Relaxed crystal structures

CsNb6P3S6 (P-62m), relaxed in r2SCAN+rVV10:
{"group": "P-62m", "cell": {"a": 5.766, "c": 12.219}, "sites": [["Cs", "1b", 0, 0, 0.5], ["Nb", "2e", 0, 0, 0.1367], ["Nb", "4h", "1/3", "2/3", 0.1358], ["P", "3f", 0.3325, 0, 0], ["S", "6i", 0.3357, 0, 0.2644]]}

CsNb14P7S14 (P-6), relaxed in r2SCAN+rVV10:
{"group": "P-6", "cell": {"a": 8.783, "c": 12.296}, "sites": [["Cs", "1b", 0, 0, 0.5], ["Nb", "2g", 0, 0, 0.1356], ["Nb", "6l", 0.2863, 0.857, 0.1361], ["Nb", "6l", 0.7135, 0.1434, 0.1362], ["P", "3j", 0.1911, 0.2386, 0], ["P", "3j", 0.4761, 0.0954, 0], ["P", "1c", "1/3", "2/3", 0], ["S", "6l", 0.1914, 0.239, 0.263], ["S", "6l", 0.4756, 0.0951, 0.2638], ["S", "2h", "1/3", "2/3", 0.2637]]}

CsNb10P5S10 (Amm2), relaxed in r2SCAN+rVV10:
{"group": "Amm2", "cell": {"a": 12.279, "b": 16.596, "c": 5.762}, "sites": [["Cs", "2b", 0.5, 0, 0.0015], ["Nb", "4c", 0.1357, 0, 0.0008], ["Nb", "8f", 0.1362, 0.2004, 0], ["Nb", "8f", 0.1356, 0.3995, 0], ["P", "2a", 0, 0, 0.3339], ["P", "4d", 0, 0.2002, 0.3325], ["P", "4d", 0, 0.3998, 0.3339], ["S", "4c", 0.2632, 0, 0.3354], ["S", "8f", 0.2639, 0.1998, 0.3324], ["S", "8f", 0.2632, 0.3997, 0.3323]]}

KNb8P4Se8 (P-6m2), relaxed in r2SCAN+rVV10:
{"group": "P-6m2", "cell": {"a": 6.788, "c": 11.883}, "sites": [["K", "1b", 0, 0, 0.5], ["Nb", "2g", 0, 0, 0.1378], ["Nb", "6n", 0.5008, 0.4992, 0.1377], ["P", "3j", 0.1666, 0.8334, 0], ["P", "1e", "2/3", "1/3", 0], ["Se", "6n", 0.1677, 0.8323, 0.2806], ["Se", "2i", "2/3", "1/3", 0.2821]]}

HgNb8P4Se8 (P-6m2), relaxed in r2SCAN+rVV10:
{"group": "P-6m2", "cell": {"a": 6.808, "c": 10.826}, "sites": [["Hg", "1b", 0, 0, 0.5], ["Nb", "2g", 0, 0, 0.1476], ["Nb", "6n", 0.5024, 0.4976, 0.1513], ["P", "3j", 0.1677, 0.8323, 0], ["P", "1e", "2/3", "1/3", 0], ["Se", "6n", 0.1666, 0.8334, 0.3061], ["Se", "2i", "2/3", "1/3", 0.3101]]}

HgNb2Mo6P4Se8 (P-6m2), no spin, relaxed in r2SCAN+rVV10:
{"group": "P-6m2", "cell": {"a": 6.613, "c": 12.153}, "sites": [["Hg", "1b", 0, 0, 0.5], ["Nb", "2g", 0, 0, 0.1333], ["Mo", "6n", 0.4999, 0.5001, 0.1278], ["P", "3j", 0.168, 0.832, 0], ["P", "1e", "2/3", "1/3", 0], ["Se", "6n", 0.1706, 0.8294, 0.2692], ["Se", "2i", "2/3", "1/3", 0.2648]]}

HgNb8P4Se8 (P-6m2), no spin, relaxed in r2SCAN+rVV10:
{"group": "P-6m2", "cell": {"a": 6.808, "c": 10.825}, "sites": [["Hg", "1b", 0, 0, 0.5], ["Nb", "2g", 0, 0, 0.1476], ["Nb", "6n", 0.5024, 0.4976, 0.1513], ["P", "3j", 0.1677, 0.8323, 0], ["P", "1e", "2/3", "1/3", 0], ["Se", "6n", 0.1667, 0.8333, 0.3061], ["Se", "2i", "2/3", "1/3", 0.3102]]}

InNb8P4Se8 (P-6m2), relaxed in r2SCAN+rVV10:
{"group": "P-6m2", "cell": {"a": 6.815, "c": 10.858}, "sites": [["In", "1b", 0, 0, 0.5], ["Nb", "2g", 0, 0, 0.1473], ["Nb", "6n", 0.5017, 0.4983, 0.1503], ["P", "3j", 0.1673, 0.8327, 0], ["P", "1e", "2/3", "1/3", 0], ["Se", "6n", 0.1664, 0.8336, 0.305], ["Se", "2i", "2/3", "1/3", 0.3078]]}

TlNb8P4Se8 (P-6m2), relaxed in r2SCAN+rVV10:
{"group": "P-6m2", "cell": {"a": 6.789, "c": 11.751}, "sites": [["Tl", "1b", 0, 0, 0.5], ["Nb", "2g", 0, 0, 0.1396], ["Nb", "6n", 0.501, 0.499, 0.1391], ["P", "3j", 0.1665, 0.8335, 0], ["P", "1e", "2/3", "1/3", 0], ["Se", "6n", 0.1678, 0.8322, 0.2837], ["Se", "2i", "2/3", "1/3", 0.2852]]}
